Relaxed point defects in Ca2ScSbN4 (P2/c)

Each is one defect in a periodic cell, named by the atoms that it adds and removes. Nearby atoms may have rearranged, and its site needn't be the most stable one. Unless it was free, the lattice is the bulk crystal's, which may come from another functional.

Sb in place of one Sc atom (Ca24N48Sb13Sc11, charge +2), loosely relaxed in r2SCAN+rVV10:
96
Lattice="9.7642 0 5.515 7.7485 -6.5427 -5.2072 7.7485 6.5427 -5.2072" pbc="T T T"
Sb 15.018 0.811 -9.085
N 15.788 -0.75 -7.77
N 13.307 0.774 -7.757
N 13.228 -2.414 -7.695
Ca 11.141 -2.471 -6.467
Ca 11.14 0.833 -6.485
Ca 11.146 4.072 -6.501
Sb 14.059 -0.861 -6.433
Ca 16.988 0.846 -6.384
Sc 14.047 2.469 -6.388
Sb 19.901 -0.86 -6.333
N 9.055 4.13 -5.276
N 8.978 -5.768 -5.21
N 8.992 -2.401 -5.214
N 14.891 -2.41 -5.176
N 8.972 0.755 -5.213
N 12.343 -0.763 -5.099
N 14.831 0.778 -5.122
N 12.285 2.422 -5.057
N 12.282 -4.132 -5.042
N 18.178 -0.757 -4.998
N 20.664 0.77 -5.008
N 18.11 2.413 -4.937
Sb 7.269 -2.491 -3.88
Sb 7.269 0.895 -3.879
Sc 7.269 4.051 -3.879
Ca 10.215 -4.085 -3.82
Sc 13.112 -2.49 -3.78
Ca 10.224 -0.821 -3.829
Sb 13.109 0.859 -3.766
Ca 10.196 2.475 -3.833
Sc 13.105 4.052 -3.768
Ca 10.198 5.707 -3.837
Ca 16.023 -4.074 -3.741
Sc 18.947 -2.49 -3.685
Ca 16.026 -0.831 -3.738
Sb 18.942 0.863 -3.682
Ca 16.027 2.468 -3.711
Ca 21.853 -0.836 -3.619
N 8.084 -4.073 -2.667
N 8.012 -0.84 -2.612
N 8.105 2.401 -2.618
N 13.941 -4.128 -2.515
N 5.542 -2.405 -2.55
N 13.876 -0.766 -2.459
N 5.565 0.752 -2.546
N 13.94 2.41 -2.508
N 13.875 5.79 -2.458
N 11.383 -5.773 -2.443
N 11.318 -2.415 -2.391
N 11.384 0.769 -2.444
N 19.771 2.413 -2.408
N 11.325 4.13 -2.392
N 17.165 -2.413 -2.274
N 19.712 -0.777 -2.34
N 17.213 0.758 -2.327
N 17.158 4.131 -2.28
Ca 3.396 0.833 -1.274
Sb 6.306 -0.838 -1.191
Ca 9.244 0.821 -1.182
Sc 6.311 2.499 -1.224
Ca 9.239 4.078 -1.177
Ca 15.061 -5.697 -1.067
Sc 18.005 -4.074 -1.066
Sc 12.15 -4.048 -1.124
Ca 9.256 -2.468 -1.144
Ca 15.047 -2.47 -1.104
Sb 12.152 -0.859 -1.126
Sb 17.995 -0.837 -1.059
Ca 15.058 0.82 -1.063
Sc 12.151 2.494 -1.124
Ca 15.065 4.078 -1.07
Sc 17.99 2.499 -1.024
N 7.137 -2.411 0.025
N 12.982 -2.413 0.14
N 4.591 -0.78 0.092
N 7.087 0.76 0.082
N 12.976 4.132 0.143
N 10.429 -0.768 0.211
N 12.916 0.77 0.2
N 10.364 2.405 0.265
N 16.265 5.792 0.315
N 16.221 -4.078 0.424
N 16.291 -0.845 0.364
N 16.198 2.4 0.374
Sb 5.357 0.862 1.44
Sc 11.191 -2.491 1.535
Ca 8.277 -0.83 1.49
Sb 11.191 0.859 1.525
Ca 14.086 -4.084 1.574
Ca 14.079 -0.822 1.58
Ca 14.105 2.474 1.588
N 11.961 -0.761 2.85
N 12.02 2.424 2.814
N 9.469 0.776 2.878
Sb 10.245 -0.861 4.181
